Relaxed point defects in Co7Ni (Fm-3m)

Each is one defect in a periodic cell, named by the atoms that it adds and removes. Nearby atoms may have rearranged, and its site needn't be the most stable one. Unless it was free, the lattice is the bulk crystal's, which may come from another functional.

Cu in place of one Co atom (Co55CuNi8, net moment 105.6 μB), relaxed in r2SCAN:
64
Lattice="7.0092 0 -7.0092 -7.0092 -7.0092 0 0 7.0092 -7.0092" pbc="T T T"
Co -1.757 0.002 -12.256
Co 0.004 1.763 -12.256
Co 1.757 3.508 -12.264
Co 3.508 5.258 -12.264
Co -1.749 -1.751 -10.511
Co -3.501 0.002 -10.512
Ni 0.004 0.002 -10.51
Co -1.749 1.755 -10.511
Co 1.757 1.755 -10.512
Co 0.004 3.507 -10.512
Ni 3.509 3.507 -10.512
Co 1.757 5.258 -10.513
Co -1.749 -3.502 -8.761
Co -3.5 -1.751 -8.761
Co 0.004 -1.751 -8.761
Co -5.244 0.002 -8.769
Co -1.749 0.002 -8.761
Co 1.757 0.002 -8.761
Co -3.5 1.755 -8.761
Co 0.004 1.755 -8.761
Co 3.508 1.755 -8.761
Co -1.749 3.506 -8.761
Co 1.757 3.506 -8.761
Co 0.004 5.251 -8.769
Co -1.757 -5.246 -7.008
Co -3.501 -3.502 -7.008
Ni 0.004 -3.5 -7.008
Co -5.244 -1.759 -7.008
Co -1.749 -1.751 -7.008
Co 1.757 -1.751 -7.008
Cu -7.005 0.002 -7.008
Ni -3.499 0.002 -7.008
Co 0.004 0.002 -7.008
Ni 3.506 0.002 -7.008
Co -5.244 1.763 -7.008
Co -1.749 1.755 -7.008
Co 1.757 1.755 -7.008
Co -3.501 3.507 -7.008
Ni 0.004 3.505 -7.008
Co -1.757 5.251 -7.008
Co -3.501 -5.254 -5.255
Co -5.252 -3.503 -5.255
Co -1.749 -3.502 -5.255
Co -3.5 -1.751 -5.255
Co 0.004 -1.751 -5.255
Co -1.749 0.002 -5.255
Co 1.757 0.002 -5.255
Co -3.5 1.755 -5.255
Co 0.004 1.755 -5.255
Co -1.749 3.506 -5.255
Co -7.006 -1.759 -5.247
Co -5.244 0.002 -5.247
Co -5.252 -5.254 -3.504
Co -7.005 -3.502 -3.503
Ni -3.501 -3.502 -3.503
Co -5.252 -1.751 -3.502
Co -1.749 -1.751 -3.504
Co -3.501 0.002 -3.503
Ni 0.004 0.002 -3.505
Co -1.749 1.755 -3.504
Co -7.006 -5.246 -1.759
Co -5.252 -3.502 -1.752
Co -3.502 -1.751 -1.752
Co -1.757 0.002 -1.759

Cu in place of one Ni atom (Co56CuNi7, net moment 106.7 μB), relaxed in r2SCAN:
64
Lattice="7.0092 0 -7.0092 -7.0092 -7.0092 0 0 7.0092 -7.0092" pbc="T T T"
Co 3.505 3.505 -14.015
Co -1.739 -1.739 -10.514
Ni 0 0 -10.514
Co 3.505 0.004 -10.514
Co 1.739 1.739 -10.514
Co 0.004 3.505 -10.514
Cu 3.505 3.505 -10.514
Co 7.005 3.505 -10.514
Co 3.505 7.005 -10.514
Co 0 -1.75 -8.759
Co -1.75 0 -8.759
Co 1.75 0 -8.759
Co 0 1.75 -8.759
Co -1.739 -3.505 -8.748
Co -3.505 -1.739 -8.748
Co 3.505 1.739 -8.748
Co 1.739 3.505 -8.748
Ni 0 -3.505 -7.009
Co -1.75 -1.75 -7.009
Co 1.75 -1.75 -7.01
Ni -3.505 0 -7.009
Co 0 0 -7.009
Ni 3.505 0 -7.009
Co -1.75 1.75 -7.01
Co 1.75 1.75 -7.009
Co 5.259 1.75 -7.009
Ni 0 3.505 -7.009
Co 3.505 3.505 -7.013
Co 1.75 5.259 -7.009
Co 0 -5.259 -5.259
Co -1.752 -3.505 -5.257
Co 1.739 -3.505 -5.27
Co -3.505 -1.752 -5.257
Co 0 -1.75 -5.259
Co 3.505 -1.739 -5.27
Co -5.259 0 -5.259
Co -1.75 0 -5.259
Co 1.75 0 -5.259
Co 5.259 0 -5.259
Co -3.505 1.739 -5.27
Co 0 1.75 -5.259
Co 3.505 1.752 -5.257
Co -1.739 3.505 -5.27
Co 1.752 3.505 -5.257
Co 0 5.259 -5.259
Co -1.752 -5.257 -3.505
Ni -3.505 -3.505 -3.505
Co -5.257 -1.752 -3.505
Co -1.752 -1.752 -3.505
Co 1.739 -1.739 -3.505
Ni 0 0 -3.505
Co -1.739 1.739 -3.505
Co 1.752 1.752 -3.505
Co -3.505 -5.257 -1.752
Co -5.257 -3.505 -1.752
Co -1.752 -3.505 -1.752
Co -3.505 -1.752 -1.752
Co 0 -1.75 -1.75
Co -1.75 0 -1.75
Co 1.75 0 -1.75
Co 0 1.75 -1.75
Co -5.259 -5.259 0
Co -1.75 -1.75 0
Co 0 0 0

Cd in place of one Co atom (CdCo55Ni8, net moment 104.6 μB), relaxed in r2SCAN:
64
Lattice="7.0092 0 -7.0092 -7.0092 -7.0092 0 0 7.0092 -7.0092" pbc="T T T"
Co 0.004 -1.736 -12.27
Cd 0.004 1.753 -12.265
Co 3.494 1.754 -12.265
Co 1.828 3.571 -12.263
Co 3.508 5.259 -12.264
Co -1.749 -1.754 -10.508
Ni 0.004 -0.052 -10.458
Ni 3.521 3.515 -10.504
Co 1.765 5.262 -10.507
Co 3.499 7.003 -10.504
Co 1.828 1.756 -10.448
Co 0.005 3.572 -10.448
Co -1.749 -3.498 -8.764
Co 3.499 -1.75 -8.76
Co -3.491 -1.75 -8.76
Co 0.005 -1.75 -8.76
Co -5.244 -0.003 -8.763
Co -1.749 -0.002 -8.757
Co 1.757 -0.001 -8.757
Co -3.5 1.754 -8.761
Co 0.003 1.76 -8.775
Co 3.508 1.754 -8.76
Co 1.765 3.512 -8.757
Co 0.004 5.258 -8.762
Co 0.004 -5.261 -8.745
Ni 0.004 -3.449 -7.061
Co -5.179 1.754 -7.072
Co 5.187 1.755 -7.072
Co 0.004 6.944 -7.075
Co -5.244 -1.753 -7.014
Co -1.749 -1.747 -7.012
Co 1.757 -1.747 -7.011
Ni -3.487 -0.006 -7.016
Co 0.003 0.002 -7.009
Ni 3.495 -0.007 -7.017
Co -1.747 1.755 -7.008
Co 1.756 1.754 -7.008
Ni 0.004 3.509 -7.009
Co 3.499 3.516 -7.016
Co -3.487 -5.255 -5.255
Co -5.253 -3.502 -5.255
Co -1.82 -3.438 -5.255
Co -3.5 -1.751 -5.256
Co 0.003 -1.764 -5.25
Co -5.179 -0.061 -5.256
Co 5.187 -0.062 -5.255
Co -1.747 0.002 -5.255
Co 1.756 0.002 -5.255
Co 0.003 1.754 -5.256
Co -1.747 3.507 -5.256
Co -5.253 -5.254 -3.503
Co -7.005 -3.503 -3.503
Ni -3.513 -3.494 -3.494
Co -5.252 -1.753 -3.5
Co -1.757 -1.745 -3.497
Co -3.493 -0.005 -3.495
Ni 0.004 0.001 -3.501
Co -1.747 1.754 -3.503
Co -1.82 -5.254 -3.439
Co -5.252 -3.499 -1.754
Co -1.757 -0.004 -1.755
Co -1.757 -3.496 -1.746
Co -3.493 -3.494 -0.006
Co -1.757 -1.754 -0.005

Cd in place of one Ni atom (CdCo56Ni7, net moment 105.9 μB), relaxed in r2SCAN:
64
Lattice="7.0092 0 -7.0092 -7.0092 -7.0092 0 0 7.0092 -7.0092" pbc="T T T"
Co 3.505 3.505 -14.007
Co -1.685 -1.685 -10.514
Ni 0 0 -10.514
Co 3.505 0.011 -10.514
Co 1.685 1.685 -10.514
Co 0.011 3.505 -10.514
Cd 3.505 3.505 -10.514
Co 6.998 3.505 -10.514
Co 3.505 6.998 -10.514
Co 0.003 -1.745 -8.754
Co -1.745 0.003 -8.754
Co 1.745 -0.003 -8.754
Co -0.003 1.745 -8.754
Co -1.685 -3.505 -8.694
Co -3.505 -1.685 -8.694
Co 3.505 1.685 -8.694
Co 1.685 3.505 -8.694
Co -1.745 -5.264 -7.006
Ni 0 -3.505 -7.009
Co -5.264 -1.745 -7.006
Co -1.745 -1.745 -7.006
Co 1.745 -1.745 -7.012
Ni -3.505 0 -7.009
Co 0 0 -7.009
Ni 3.505 0 -7.009
Co -1.745 1.745 -7.012
Co 1.745 1.745 -7.006
Ni 0 3.505 -7.009
Co 3.505 3.505 -7.02
Co -1.745 -7.006 -5.264
Co -0.003 -5.264 -5.264
Co -1.752 -3.505 -5.257
Co 1.685 -3.505 -5.324
Co -3.505 -1.752 -5.257
Co -7.006 -1.745 -5.264
Co -0.003 -1.745 -5.264
Co 3.505 -1.685 -5.324
Co -5.264 -0.003 -5.264
Co -1.745 -0.003 -5.264
Co 1.745 0.003 -5.264
Co -3.505 1.685 -5.324
Co 0.003 1.745 -5.264
Co 3.505 1.752 -5.257
Co -1.685 3.505 -5.324
Co 1.752 3.505 -5.257
Co -1.752 -5.257 -3.505
Ni -3.505 -3.505 -3.505
Co -5.257 -1.752 -3.505
Co -1.752 -1.752 -3.505
Co 1.685 -1.685 -3.505
Ni 0 0 -3.505
Co -1.685 1.685 -3.505
Co 1.752 1.752 -3.505
Co -3.505 -5.257 -1.752
Co -5.257 -3.505 -1.752
Co -1.752 -3.505 -1.752
Co -3.505 -1.752 -1.752
Co -5.264 -7.006 -1.745
Co -7.006 -5.264 -1.745
Co -0.003 -1.745 -1.745
Co -1.745 -0.003 -1.745
Co -5.264 -5.264 -0.003
Co -1.745 -1.745 -0.003
Co 0 0 0

Sn in place of one Co atom (Co55Ni8Sn, net moment 104.4 μB), relaxed in r2SCAN:
64
Lattice="7.0092 0 -7.0092 -7.0092 -7.0092 0 0 7.0092 -7.0092" pbc="T T T"
Sn 0.004 1.755 -12.265
Co 3.5 1.755 -12.265
Co 1.835 3.573 -12.262
Co 3.509 5.259 -12.265
Co 0.004 -3.5 -10.51
Co -1.749 -1.753 -10.508
Ni 0.004 -0.044 -10.466
Ni 3.523 3.517 -10.502
Co 1.765 5.262 -10.507
Co 3.501 7.004 -10.505
Co 1.835 1.758 -10.446
Co 0.004 3.575 -10.444
Co -1.749 -3.498 -8.763
Co -3.491 -1.75 -8.76
Co 3.499 -1.75 -8.76
Co 0.004 -1.75 -8.76
Co -5.244 -0.003 -8.763
Co -1.749 -0.002 -8.758
Co 1.757 -0.002 -8.758
Co -3.501 1.754 -8.76
Co 0.004 1.76 -8.766
Co 3.509 1.754 -8.76
Co 1.765 3.512 -8.757
Co 0.004 5.259 -8.76
Ni 0.004 -3.456 -7.054
Co -5.174 1.751 -7.074
Co 5.182 1.752 -7.074
Co 0.004 6.944 -7.075
Co -5.244 -1.753 -7.013
Co -1.749 -1.748 -7.012
Co 1.757 -1.748 -7.012
Ni -3.486 -0.008 -7.018
Co 0.004 -0.001 -7.011
Ni 3.494 -0.008 -7.018
Co -1.748 1.756 -7.009
Co 1.756 1.756 -7.009
Ni 0.004 3.511 -7.012
Co 3.501 3.514 -7.015
Co -3.493 -5.255 -5.255
Co -5.254 -3.501 -5.257
Co -1.827 -3.436 -5.252
Co -3.501 -1.751 -5.256
Co -7.005 -1.744 -5.261
Co -5.174 -0.064 -5.259
Co 5.183 -0.064 -5.258
Co -1.748 0.001 -5.254
Co 1.756 0.001 -5.254
Co 0.004 1.754 -5.256
Co -1.748 3.508 -5.257
Co 0.004 -1.757 -5.25
Co -5.254 -5.256 -3.502
Ni -3.516 -3.492 -3.493
Co -5.252 -1.753 -3.499
Co -1.758 -1.747 -3.498
Co -3.494 -0.006 -3.496
Ni 0.004 -0.002 -3.499
Co -1.748 1.753 -3.502
Co -1.827 -5.252 -3.437
Co -5.252 -3.498 -1.754
Co -1.758 -0.003 -1.753
Co -7.005 -5.26 -1.745
Co -1.758 -3.497 -1.748
Co -3.494 -3.495 -0.006
Co -1.758 -1.753 -0.004

Sn in place of one Ni atom (Co56Ni7Sn, net moment 105.9 μB), relaxed in r2SCAN:
64
Lattice="7.0092 0 -7.0092 -7.0092 -7.0092 0 0 7.0092 -7.0092" pbc="T T T"
Co 3.508 3.507 -14.013
Co 0 -3.502 -10.512
Co -1.676 -1.678 -10.512
Co -3.501 -0.002 -10.512
Ni 0.004 0.002 -10.512
Co 3.508 0.006 -10.512
Co 1.684 1.682 -10.512
Co -1.749 1.755 -10.512
Co 0.008 3.507 -10.512
Sn 3.508 3.507 -10.512
Co 0.006 -1.743 -8.753
Co -1.741 0.004 -8.753
Co 1.749 0 -8.753
Co 0.002 1.747 -8.753
Co -3.501 1.755 -8.76
Co -1.749 3.507 -8.76
Co -1.676 -3.502 -8.688
Co -3.501 -1.678 -8.688
Co 3.509 1.682 -8.688
Co 1.684 3.507 -8.688
Co -1.741 -5.262 -7.006
Co -3.501 -3.502 -7.012
Ni 0.004 -3.502 -7.008
Co -5.26 -1.743 -7.006
Co -1.741 -1.743 -7.006
Co 1.749 -1.743 -7.01
Co -7.005 0.002 -7.008
Ni -3.501 0.002 -7.008
Co 0.004 0.002 -7.008
Ni 3.508 0.002 -7.008
Co -1.741 1.747 -7.01
Co 1.749 1.748 -7.006
Ni 0.004 3.507 -7.008
Co -1.741 -7.005 -5.263
Co -3.501 -5.254 -5.255
Co 0.002 -5.262 -5.262
Co -5.253 -3.502 -5.255
Co -1.749 -3.502 -5.255
Co 1.684 -3.502 -5.328
Co -3.501 -1.751 -5.255
Co -7.003 -1.743 -5.262
Co 0.002 -1.743 -5.263
Co 3.509 -1.678 -5.328
Co -5.26 0 -5.262
Co -1.741 0 -5.263
Co 1.749 0.004 -5.262
Co -3.501 1.682 -5.328
Co 0.006 1.748 -5.262
Co -1.676 3.507 -5.328
Co -5.253 -5.254 -3.503
Ni -3.501 -3.502 -3.503
Co -5.253 -1.751 -3.503
Co -1.749 -1.75 -3.503
Co 1.684 -1.678 -3.503
Ni 0.004 0.002 -3.503
Co -1.676 1.682 -3.503
Co -5.253 -3.502 -1.751
Co -3.501 -1.75 -1.751
Co -5.26 -7.005 -1.744
Co -7.003 -5.262 -1.744
Co 0.002 -1.743 -1.744
Co -1.741 0 -1.744
Co -5.26 -5.262 -0.001
Co -1.741 -1.743 0

Ru in place of one Co atom (Co55Ni8Ru, net moment 107.9 μB), relaxed in r2SCAN:
64
Lattice="7.0092 0 -7.0092 -7.0092 -7.0092 0 0 7.0092 -7.0092" pbc="T T T"
Co 0.004 -1.746 -12.267
Ru 0.004 1.755 -12.264
Co 3.504 1.754 -12.265
Co 1.788 3.537 -12.265
Co 5.259 3.507 -12.265
Co 3.509 5.259 -12.265
Co 5.23 6.982 -12.265
Co 0.004 -3.501 -10.511
Co -1.75 -1.752 -10.51
Co -3.504 -0.001 -10.51
Ni 0.004 -0.024 -10.486
Co -1.779 1.755 -10.483
Co 1.788 1.755 -10.483
Co 5.259 1.754 -10.512
Co 0.004 3.54 -10.479
Ni 3.513 3.511 -10.508
Co 1.761 5.26 -10.51
Co 0.004 -5.257 -8.756
Co -1.75 -3.5 -8.762
Co -3.497 -1.75 -8.76
Co 0.004 -1.75 -8.76
Co 3.505 -1.75 -8.76
Co -5.248 0 -8.761
Co -1.75 0 -8.759
Co 1.758 0 -8.758
Co 5.256 0 -8.761
Co -3.501 1.754 -8.76
Co 0.004 1.757 -8.764
Co 3.509 1.755 -8.76
Co 1.761 3.509 -8.759
Co 0.004 5.259 -8.76
Co -3.504 -3.5 -7.011
Ni 0.004 -3.476 -7.034
Co -5.248 -1.751 -7.01
Co 5.256 -1.751 -7.01
Co -1.75 -1.749 -7.01
Co 1.757 -1.748 -7.01
Ni -3.496 -0.002 -7.012
Co 0.004 0.001 -7.009
Ni 3.504 -0.002 -7.012
Co -5.222 1.755 -7.038
Co -1.75 1.755 -7.009
Co 1.758 1.755 -7.009
Co 5.23 1.755 -7.037
Ni 0.004 3.509 -7.01
Co 0.004 6.978 -7.041
Co -3.496 -5.255 -5.255
Co -5.252 -3.502 -5.256
Co -1.78 -3.473 -5.255
Co -3.501 -1.75 -5.256
Co 0.004 -1.754 -5.253
Co -5.222 -0.028 -5.255
Co -1.75 0.001 -5.255
Co 1.758 0.001 -5.255
Co 0.004 1.754 -5.256
Co -5.252 -5.255 -3.503
Ni -3.506 -3.499 -3.499
Co -5.252 -1.752 -3.501
Co -1.753 -1.75 -3.501
Co -3.497 -0.001 -3.5
Ni 0.004 0 -3.501
Co -5.252 -3.5 -1.753
Co -1.753 -3.501 -1.75
Co -3.497 -3.5 -0.001

Ru in place of one Ni atom (Co56Ni7Ru, net moment 108.8 μB), relaxed in r2SCAN:
64
Lattice="7.0092 0 -7.0092 -7.0092 -7.0092 0 0 7.0092 -7.0092" pbc="T T T"
Co -1.745 0.003 -12.268
Co 0.003 1.751 -12.268
Co -1.718 -1.719 -10.512
Co 1.755 -1.749 -10.512
Co -3.501 0.001 -10.512
Ni 0.004 0.002 -10.512
Co 1.726 1.724 -10.512
Co -1.747 1.753 -10.512
Co 0.005 3.507 -10.512
Ru 3.509 3.507 -10.512
Co 1.755 -3.502 -8.759
Co 0.005 -1.747 -8.757
Co 3.509 -1.749 -8.759
Co -5.256 0.003 -8.757
Co -1.745 0.003 -8.757
Co 1.753 0.001 -8.757
Co -3.501 1.753 -8.759
Co 0.003 1.751 -8.757
Co -1.747 3.507 -8.759
Co 0.003 5.263 -8.757
Co -1.718 -3.502 -8.729
Co -3.501 -1.719 -8.729
Co 3.508 1.724 -8.729
Co 1.726 3.507 -8.729
Co -1.745 -5.258 -7.007
Co -3.501 -3.502 -7.009
Ni 0.004 -3.502 -7.008
Co -5.256 -1.747 -7.006
Co -1.745 -1.747 -7.007
Co 1.753 -1.747 -7.009
Co -7.005 0.002 -7.008
Ni -3.501 0.002 -7.008
Co 0.004 0.002 -7.008
Ni 3.508 0.002 -7.008
Co -5.256 1.751 -7.009
Co -1.745 1.751 -7.009
Co 1.753 1.751 -7.006
Co -3.501 3.507 -7.007
Ni 0.004 3.507 -7.008
Co -1.745 5.263 -7.009
Co -3.501 -5.256 -5.257
Co -5.254 -3.502 -5.257
Co -1.747 -3.502 -5.257
Co 1.726 -3.502 -5.286
Co -7.004 -1.747 -5.259
Co -3.501 -1.749 -5.257
Co 0.003 -1.747 -5.259
Co 3.508 -1.719 -5.286
Co -5.256 0.001 -5.259
Co -1.745 0.001 -5.259
Co 1.753 0.004 -5.259
Co -3.501 1.724 -5.286
Co 0.005 1.751 -5.259
Co -1.718 3.507 -5.286
Co -5.254 -5.256 -3.503
Co -7.006 -3.502 -3.503
Ni -3.501 -3.502 -3.503
Co -1.747 -1.749 -3.503
Co 1.726 -1.72 -3.503
Co -3.501 0.003 -3.503
Ni 0.004 0.002 -3.503
Co -1.718 1.724 -3.503
Co -7.004 -5.258 -1.747
Co -1.745 0.001 -1.747

Pd in place of one Co atom (Co55Ni8Pd, net moment 106.4 μB), relaxed in r2SCAN:
64
Lattice="7.0092 0 -7.0092 -7.0092 -7.0092 0 0 7.0092 -7.0092" pbc="T T T"
Co 3.512 1.759 -12.26
Co 1.76 3.51 -12.26
Co 5.257 3.504 -12.26
Co 3.505 5.255 -12.26
Co -1.786 0.002 -12.227
Co 0.004 1.792 -12.227
Co -1.753 -1.754 -10.509
Co -3.501 0.002 -10.513
Ni 0.004 0.002 -10.515
Co 1.76 1.759 -10.509
Co 5.257 1.759 -10.516
Co 0.004 3.507 -10.512
Ni 3.509 3.507 -10.512
Co 1.76 5.255 -10.516
Co -1.753 -3.499 -8.764
Co -3.498 -1.754 -8.764
Co 0.004 -1.751 -8.761
Co -5.215 0.002 -8.798
Co -1.75 0.002 -8.761
Co 1.757 0.002 -8.761
Co 0.004 1.756 -8.761
Co 3.505 1.759 -8.764
Co 1.76 3.504 -8.764
Co 0.004 5.222 -8.798
Co -1.786 -5.217 -7.008
Co -3.501 -3.503 -7.008
Ni 0.004 -3.505 -7.008
Co -5.215 -1.788 -7.008
Co -1.75 -1.751 -7.008
Co 1.757 -1.751 -7.008
Pd -7.005 0.002 -7.008
Ni -3.503 0.002 -7.008
Co 0.004 0.002 -7.008
Ni 3.511 0.002 -7.008
Co -5.215 1.792 -7.008
Co -1.749 1.756 -7.008
Co 1.757 1.755 -7.008
Co -3.501 3.507 -7.008
Ni 0.004 3.509 -7.008
Co -1.786 5.222 -7.008
Co -3.504 -5.25 -5.251
Co -5.249 -3.506 -5.251
Co -1.753 -3.499 -5.251
Co -3.498 -1.754 -5.251
Co 0.004 -1.751 -5.254
Co -1.749 0.002 -5.254
Co 1.757 0.002 -5.254
Co 0.004 1.755 -5.254
Co -7.005 -1.788 -5.218
Co -5.215 0.002 -5.218
Co -5.249 -5.25 -3.506
Co -1.753 -5.25 -3.5
Co -7.005 -3.502 -3.503
Ni -3.501 -3.502 -3.503
Co -5.249 -1.754 -3.5
Co -1.753 -1.754 -3.506
Co -3.501 0.002 -3.503
Ni 0.004 0.002 -3.501
Co -3.498 -5.25 -1.755
Co -7.005 -5.217 -1.789
Co -5.249 -3.499 -1.755
Co -1.753 -3.506 -1.755
Co -3.504 -1.754 -1.755
Co -1.786 0.002 -1.788

Pd in place of one Ni atom (Co56Ni7Pd, net moment 107.4 μB), relaxed in r2SCAN:
64
Lattice="7.0092 0 -7.0092 -7.0092 -7.0092 0 0 7.0092 -7.0092" pbc="T T T"
Co 3.508 3.507 -14.014
Co 0.001 -3.502 -10.512
Co -1.712 -1.714 -10.512
Co 1.755 -1.749 -10.512
Co -3.501 -0.001 -10.512
Ni 0.004 0.002 -10.512
Co 3.508 0.005 -10.512
Co 1.72 1.718 -10.512
Co -1.747 1.754 -10.512
Co 0.007 3.507 -10.512
Pd 3.509 3.507 -10.512
Co 1.755 -3.502 -8.759
Co 0.007 -1.746 -8.756
Co 3.509 -1.749 -8.759
Co -1.744 0.005 -8.756
Co 1.752 -0.001 -8.756
Co -3.501 1.754 -8.759
Co 0.001 1.75 -8.756
Co -1.747 3.507 -8.759
Co -1.712 -3.502 -8.724
Co -3.501 -1.714 -8.724
Co 3.508 1.718 -8.724
Co 1.72 3.507 -8.724
Co -1.744 -5.259 -7.004
Co -3.501 -3.502 -7.011
Ni 0.004 -3.502 -7.008
Co -5.257 -1.746 -7.004
Co -1.744 -1.746 -7.005
Co 1.752 -1.746 -7.011
Co -7.005 0.002 -7.008
Ni -3.501 0.002 -7.008
Co 0.004 0.002 -7.008
Ni 3.509 0.002 -7.008
Co -1.744 1.75 -7.011
Co 1.752 1.75 -7.004
Ni 0.004 3.507 -7.008
Co -1.744 -7.004 -5.26
Co -3.501 -5.256 -5.256
Co 0.001 -5.259 -5.26
Co -5.254 -3.502 -5.256
Co -1.747 -3.502 -5.256
Co 1.72 -3.502 -5.292
Co -7.002 -1.746 -5.26
Co -3.501 -1.749 -5.256
Co 0.001 -1.746 -5.26
Co 3.508 -1.714 -5.292
Co -5.257 -0.001 -5.26
Co -1.744 -0.001 -5.26
Co 1.752 0.006 -5.26
Co -3.501 1.718 -5.292
Co 0.007 1.75 -5.26
Co -1.712 3.507 -5.292
Co -5.254 -5.256 -3.503
Ni -3.501 -3.502 -3.503
Co -1.747 -1.749 -3.503
Co 1.72 -1.714 -3.503
Ni 0.004 0.002 -3.503
Co -1.712 1.718 -3.503
Co -5.257 -7.004 -1.747
Co -7.002 -5.259 -1.747
Co 0.001 -1.746 -1.747
Co -1.744 -0.001 -1.747
Co -5.257 -5.259 -0.002
Co -1.744 -1.746 -0.002
